Relaxed structures: MgTa2S4

In MgTa2S4 at 4 GPa, every Ta atom was replaced by V or Nb. Each began in the structure of MgTa2S4, and the atoms and the lattice relaxed at 4 GPa within its symmetry.

MgTa2S4 (Imm2), at 4 GPa, relaxed in r2SCAN (VASP):
{"group": "Imm2", "cell": {"a": 3.308, "b": 13.17, "c": 5.671}, "sites": [["Mg", "2a", 0, 0, 0.9967], ["S", "4d", 0, 0.1303, 0.3232], ["S", "4d", 0, 0.3706, 0.3228], ["Ta", "4d", 0, 0.2519, 0.9887]]}

MgTa2S4 (Imm2), at 4 GPa, relaxed in SG4 (VASP):
{"group": "Imm2", "cell": {"a": 3.264, "b": 13.139, "c": 5.606}, "sites": [["Mg", "2a", 0, 0, 0.0028], ["S", "4d", 0, 0.1298, 0.6749], ["S", "4d", 0, 0.3706, 0.6792], ["Ta", "4d", 0, 0.2512, 0.0114]]}

MgTa2S4 (Imm2), at 4 GPa, relaxed in LDA (SIESTA):
{"group": "Imm2", "cell": {"a": 3.253, "b": 13.091, "c": 5.579}, "sites": [["Mg", "2a", 0, 0, 0.0037], ["S", "4d", 0, 0.1301, 0.674], ["S", "4d", 0, 0.3697, 0.6796], ["Ta", "4d", 0, 0.2514, 0.0114]]}

MgV2S4 (Imm2), at 4 GPa, relaxed in r2SCAN (VASP):
{"group": "Imm2", "cell": {"a": 3.205, "b": 12.875, "c": 5.471}, "sites": [["Mg", "2a", 0, 0, 0.0049], ["S", "4d", 0, 0.1367, 0.6766], ["S", "4d", 0, 0.364, 0.6767], ["V", "4d", 0, 0.2516, 0.0111]]}

MgV2S4 (Imm2), at 4 GPa, relaxed in PBEsol (VASP):
{"group": "Imm2", "cell": {"a": 3.158, "b": 12.882, "c": 5.396}, "sites": [["Mg", "2a", 0, 0, 0.9948], ["S", "4d", 0, 0.1366, 0.3248], ["S", "4d", 0, 0.3632, 0.322], ["V", "4d", 0, 0.2512, 0.9889]]}

MgV2S4 (Imm2), at 4 GPa, relaxed in LDA (SIESTA):
{"group": "Imm2", "cell": {"a": 3.142, "b": 12.873, "c": 5.365}, "sites": [["Mg", "2a", 0, 0, 0.9946], ["S", "4d", 0, 0.1362, 0.3262], ["S", "4d", 0, 0.3631, 0.3209], ["V", "4d", 0, 0.251, 0.9887]]}

MgNb2S4 (Imm2), at 4 GPa, relaxed in r2SCAN (VASP):
{"group": "Imm2", "cell": {"a": 3.325, "b": 13.138, "c": 5.698}, "sites": [["Mg", "2a", 0, 0, 0.0036], ["Nb", "4d", 0, 0.252, 0.0113], ["S", "4d", 0, 0.1303, 0.6773], ["S", "4d", 0, 0.3706, 0.6765]]}

MgNb2S4 (Imm2), at 4 GPa, relaxed in PBEsol (VASP):
{"group": "Imm2", "cell": {"a": 3.287, "b": 13.103, "c": 5.636}, "sites": [["Mg", "2a", 0, 0, 0.0037], ["Nb", "4d", 0, 0.2514, 0.0113], ["S", "4d", 0, 0.1302, 0.6756], ["S", "4d", 0, 0.3702, 0.6781]]}

MgNb2S4 (Imm2), at 4 GPa, relaxed in SG4 (VASP):
{"group": "Imm2", "cell": {"a": 3.275, "b": 13.092, "c": 5.621}, "sites": [["Mg", "2a", 0, 0, 0.0032], ["Nb", "4d", 0, 0.2512, 0.0114], ["S", "4d", 0, 0.13, 0.6753], ["S", "4d", 0, 0.3704, 0.6786]]}

MgNb2S4 (Imm2), at 4 GPa, relaxed in LDA (SIESTA):
{"group": "Imm2", "cell": {"a": 3.271, "b": 13.084, "c": 5.61}, "sites": [["Mg", "2a", 0, 0, 0.004], ["Nb", "4d", 0, 0.2515, 0.0113], ["S", "4d", 0, 0.1299, 0.6746], ["S", "4d", 0, 0.3701, 0.6789]]}
